Relaxed structures: P2/c InNbO4(010) on Pa-3 MgTe2(100)

2 cells of InNbO4(010) on 1 of MgTe2(100), with [10-1] along [010]; the film is strained by +2.9% and −3.4% in the plane and +0.1% along its normal. The learned potential PET-MAD placed the film on the substrate, for up to three pairs of terminations. DFT then relaxed up to 6 Å on each side of the interface, with the rest of the substrate held and the rest of the film rigid, and the same atoms of each slab alone.

The interface (16 In, 14 Mg, 16 Nb, 64 O and 28 Te atoms), relaxed in r2SCAN+rVV10:
138
Lattice="7.0431 0 0 0 7.0431 0 0 0 60.48" pbc="T T F"
Te 6.22 2.591 7.031
Te 4.353 6.107 7.034
Mg 3.66 3.488 8.107
Mg 6.907 7.017 8.111
Te 2.725 0.717 8.561
Te 0.804 4.244 8.56
Te 6.217 0.832 10.699
Te 4.345 4.352 10.695
Mg 3.476 0.029 11.381
Mg 0.043 3.551 11.38
Te 2.724 2.724 12.22
Te 0.797 6.246 12.22
Te 6.246 2.724 14.146
Te 4.319 6.246 14.146
Mg 0 0 14.944
Mg 3.522 3.522 14.944
Te 2.724 0.797 15.741
Te 0.797 4.319 15.741
Te 6.246 0.797 17.668
Te 4.319 4.319 17.668
Mg 3.522 0 18.465
Mg 0 3.522 18.465
Te 2.724 2.724 19.263
Te 0.797 6.246 19.263
Te 6.246 2.724 21.189
Te 4.319 6.246 21.189
Mg 0 0 21.987
Mg 3.522 3.522 21.987
Te 2.724 0.797 22.784
Te 0.797 4.319 22.784
Te 6.246 0.797 24.711
Te 4.319 4.319 24.711
Mg 0.035 3.508 25.491
Mg 3.483 7.023 25.487
Te 2.794 2.735 26.363
Te 0.728 6.251 26.373
Te 6.193 2.646 28.311
Te 4.343 6.119 28.383
Te 2.563 0.924 29.406
Te 0.935 4.354 29.542
Mg 6.853 7.027 29.478
Mg 3.741 3.51 29.563
O 3.643 3.199 31.539
O 6.817 6.754 31.473
O 6.424 2.513 31.803
O 3.007 5.961 31.806
In 3.296 1.047 32.13
In 6.871 4.608 32.142
Nb 6.756 1.066 32.83
Nb 3.323 4.53 32.866
O 1.609 1.35 33.294
O 5.204 4.868 33.343
O 4.902 0.691 33.39
O 1.443 4.177 33.375
O 6.931 6.598 34.432
O 6.73 2.383 34.544
O 3.411 3.052 34.461
O 3.235 5.886 34.554
Nb 1.539 2.747 34.999
Nb 5.079 6.275 35.014
In 5.05 2.749 35.743
In 1.531 6.269 35.725
O 1.93 1.29 36.132
O 5.457 4.819 36.15
O 4.719 0.668 36.169
O 1.191 4.188 36.152
O 6.431 2.434 37.489
O 3.697 3.057 37.486
O 2.909 5.956 37.489
O 0.175 6.578 37.486
In 3.305 0.984 37.888
In 6.827 4.506 37.888
Nb 6.825 0.984 38.631
Nb 3.304 4.505 38.631
O 4.962 0.621 39.132
O 1.645 1.347 39.131
O 1.44 4.142 39.132
O 5.167 4.868 39.131
O 6.722 2.381 40.277
O 3.406 3.105 40.275
O 3.201 5.902 40.277
O 6.928 6.626 40.275
Nb 1.543 2.744 40.776
Nb 5.064 6.265 40.776
In 5.064 2.744 41.52
In 1.543 6.265 41.52
O 4.673 0.672 41.922
O 1.937 1.295 41.919
O 1.151 4.194 41.922
O 5.458 4.816 41.919
O 6.431 2.434 43.279
O 3.697 3.057 43.276
O 2.909 5.956 43.279
O 0.175 6.578 43.276
In 3.305 0.984 43.678
In 6.827 4.506 43.678
Nb 6.825 0.984 44.421
Nb 3.304 4.505 44.421
O 4.962 0.621 44.922
O 1.645 1.347 44.921
O 1.44 4.142 44.922
O 5.167 4.868 44.921
O 6.722 2.381 46.067
O 3.406 3.105 46.065
O 3.201 5.902 46.067
O 6.928 6.626 46.065
Nb 1.543 2.744 46.566
Nb 5.064 6.265 46.566
In 5.064 2.744 47.31
In 1.543 6.265 47.31
O 4.673 0.672 47.711
O 1.937 1.295 47.709
O 1.151 4.194 47.711
O 5.458 4.816 47.709
O 6.455 2.435 49.035
O 3.673 3.055 49.034
O 2.933 5.957 49.035
O 0.152 6.576 49.034
In 3.305 0.984 49.473
In 6.826 4.505 49.473
Nb 6.826 0.984 50.166
Nb 3.304 4.506 50.166
O 4.979 0.653 50.703
O 1.63 1.312 50.705
O 1.458 4.174 50.703
O 5.152 4.834 50.705
O 6.754 2.439 51.819
O 3.376 3.047 51.819
O 3.232 5.961 51.819
O 6.897 6.568 51.819
Nb 1.544 2.744 52.417
Nb 5.065 6.265 52.417
In 5.065 2.745 52.908
In 1.543 6.267 52.908
O 4.903 0.742 53.496
O 1.708 1.226 53.498
O 1.381 4.263 53.496
O 5.23 4.748 53.498

The strained slab of P2/c InNbO4(010) alone (16 In, 16 Nb and 64 O atoms), relaxed in r2SCAN+rVV10:
96
Lattice="7.0431 0 0 0 7.0431 0 0 0 35.84" pbc="T T F"
O 6.671 2.503 7.022
O 3.487 2.994 7.021
O 3.15 6.024 7.022
O 7.008 6.516 7.021
In 3.318 0.988 7.605
In 6.84 4.51 7.605
Nb 6.84 0.988 8.1
Nb 3.318 4.509 8.1
O 5.004 0.69 8.708
O 1.632 1.285 8.709
O 1.483 4.212 8.708
O 5.154 4.807 8.708
O 6.754 2.422 9.807
O 3.404 3.076 9.807
O 3.232 5.944 9.807
O 6.925 6.597 9.806
Nb 1.557 2.75 10.348
Nb 5.079 6.271 10.348
In 5.079 2.75 11.042
In 1.557 6.272 11.042
O 4.711 0.679 11.483
O 1.925 1.299 11.484
O 1.19 4.201 11.483
O 5.446 4.821 11.483
O 6.444 2.441 12.811
O 3.71 3.063 12.808
O 2.923 5.962 12.811
O 0.189 6.584 12.808
In 3.319 0.99 13.21
In 6.84 4.512 13.21
Nb 6.839 0.99 13.953
Nb 3.317 4.511 13.953
O 4.975 0.627 14.454
O 1.659 1.353 14.453
O 1.454 4.149 14.454
O 5.181 4.874 14.453
O 6.736 2.387 15.598
O 3.42 3.111 15.597
O 3.214 5.909 15.598
O 6.941 6.632 15.597
Nb 1.556 2.75 16.098
Nb 5.078 6.271 16.098
In 5.078 2.75 16.842
In 1.556 6.271 16.842
O 4.686 0.678 17.243
O 1.95 1.301 17.241
O 1.165 4.2 17.243
O 5.472 4.822 17.241
O 6.444 2.441 18.601
O 3.71 3.063 18.598
O 2.923 5.962 18.601
O 0.189 6.584 18.598
In 3.319 0.99 19
In 6.84 4.512 19
Nb 6.839 0.99 19.743
Nb 3.317 4.511 19.743
O 4.975 0.627 20.244
O 1.659 1.353 20.242
O 1.454 4.149 20.244
O 5.181 4.874 20.242
O 6.736 2.387 21.388
O 3.42 3.111 21.387
O 3.214 5.909 21.388
O 6.941 6.632 21.387
Nb 1.556 2.75 21.888
Nb 5.078 6.271 21.888
In 5.078 2.75 22.631
In 1.556 6.271 22.631
O 4.686 0.678 23.033
O 1.95 1.301 23.031
O 1.165 4.2 23.033
O 5.472 4.822 23.031
O 6.468 2.441 24.357
O 3.687 3.061 24.356
O 2.947 5.963 24.357
O 0.165 6.582 24.356
In 3.318 0.99 24.794
In 6.84 4.512 24.794
Nb 6.839 0.99 25.488
Nb 3.318 4.512 25.488
O 4.993 0.659 26.025
O 1.643 1.318 26.027
O 1.471 4.181 26.025
O 5.165 4.84 26.027
O 6.767 2.445 27.141
O 3.389 3.053 27.14
O 3.246 5.967 27.141
O 6.911 6.574 27.14
Nb 1.557 2.75 27.738
Nb 5.079 6.272 27.738
In 5.078 2.751 28.23
In 1.557 6.273 28.23
O 4.916 0.748 28.818
O 1.722 1.233 28.819
O 1.395 4.269 28.818
O 5.244 4.754 28.819
